Relaxed structures: Hg0.0625Zn0.9375Te/MgS on Zn0.52Cd0.48Se(001)

Each layer is strained to the substrate's lattice, and an alloy is one quasirandom cell.

Bulk Hg0.0625Zn0.9375Te, strained in its (001) plane (Hg0.0625Zn0.9375Te), relaxed in r2SCAN+rVV10:
{"group": "P-4m2", "cell": {"a": 8.304, "c": 12.766}, "sites": [["Hg", "1b", 0.5, 0.5, 0], ["Te", "4j", 0, 0.2487, 0.3772], ["Te", "4j", 0, 0.2502, 0.8753], ["Te", "4k", 0.2379, 0.5, 0.1331], ["Te", "4k", 0.2498, 0.5, 0.6248], ["Zn", "1a", 0, 0, 0], ["Zn", "1c", 0.5, 0.5, 0.5], ["Zn", "1d", 0, 0, 0.5], ["Zn", "2g", 0, 0.5, 0.5004], ["Zn", "2g", 0, 0.5, 0.9997], ["Zn", "8l", 0.2466, 0.2482, 0.7477]]}

Bulk MgS, strained in its (001) plane (MgS), relaxed in r2SCAN+rVV10:
{"group": "Imm2", "cell": {"a": 4.152, "b": 4.152, "c": 5.295}, "sites": [["Mg", "2b", 0, 0.5, 0.1249], ["S", "2a", 0, 0, 0.8751]]}

A superlattice of the two layers (2 Hg, 24 Mg, 24 S, 24 Te and 22 Zn atoms), relaxed in r2SCAN:
96
Lattice="8.3043 0 0 0 8.3043 0 0 0 35.1266" pbc="T T T"
Hg 0 0 0.806
Zn 4.152 0 0.776
Zn 0 4.152 0.767
Zn 4.152 4.152 0.813
Te 2.064 4.152 2.387
Te 6.241 4.152 2.387
Te 2.183 0 2.485
Te 6.121 0 2.485
Zn 2.088 2.107 4.011
Zn 6.217 2.107 4.011
Zn 2.088 6.197 4.011
Zn 6.217 6.197 4.011
Te 0 2.076 5.583
Te 4.152 2.083 5.6
Te 0 6.228 5.583
Te 4.152 6.221 5.6
Zn 0 0 7.181
Zn 4.152 0 7.182
Zn 0 4.152 7.174
Zn 4.152 4.152 7.172
Te 2.088 4.152 8.742
Te 6.216 4.152 8.742
Te 2.079 0 8.769
Te 6.226 0 8.769
Zn 2.103 2.091 10.341
Zn 6.201 2.091 10.341
Zn 2.103 6.213 10.341
Zn 6.201 6.213 10.341
Te 0 2.173 11.862
Te 0 6.131 11.862
Te 4.152 2.074 11.965
Te 4.152 6.23 11.965
Hg 0 0 13.574
Zn 4.152 0 13.557
Zn 0 4.152 13.564
Zn 4.152 4.152 13.558
Te 2.077 4.152 15.149
Te 6.227 4.152 15.149
Te 2.183 0 15.263
Te 6.122 0 15.263
Zn 2.097 2.107 16.786
Zn 6.208 2.107 16.786
Zn 2.097 6.197 16.786
Zn 6.208 6.197 16.786
Te 0 2.083 18.336
Te 0 6.222 18.336
Te 4.152 2.102 18.386
Te 4.152 6.203 18.386
Mg 0 0 20.115
Mg 4.152 0 20.135
Mg 0 4.152 20.129
Mg 4.152 4.152 20.184
S 2.071 0 21.464
S 6.234 0 21.464
S 2.063 4.152 21.486
S 6.241 4.152 21.486
Mg 2.072 2.071 22.802
Mg 6.232 2.071 22.802
Mg 2.072 6.233 22.802
Mg 6.232 6.233 22.802
S 0 2.075 24.114
S 4.152 2.075 24.108
S 0 6.23 24.114
S 4.152 6.229 24.108
Mg 0 0 25.43
Mg 4.152 0 25.433
Mg 0 4.152 25.432
Mg 4.152 4.152 25.433
S 2.073 0 26.738
S 6.232 0 26.738
S 2.074 4.152 26.747
S 6.23 4.152 26.747
Mg 2.068 2.071 28.064
Mg 6.237 2.071 28.063
Mg 2.068 6.233 28.064
Mg 6.237 6.233 28.064
S 0 2.071 29.39
S 4.152 2.059 29.356
S 0 6.233 29.39
S 4.152 6.245 29.356
Mg 4.152 4.152 30.64
Mg 0 0 30.726
Mg 4.152 0 30.702
Mg 0 4.152 30.712
S 2.085 0 32.035
S 6.219 0 32.035
S 2.11 4.152 31.974
S 6.194 4.152 31.974
Mg 2.106 2.099 33.325
Mg 6.198 2.099 33.325
Mg 2.106 6.205 33.325
Mg 6.198 6.205 33.325
S 0 2.218 34.557
S 0 6.086 34.557
S 4.152 2.079 34.696
S 4.152 6.225 34.696
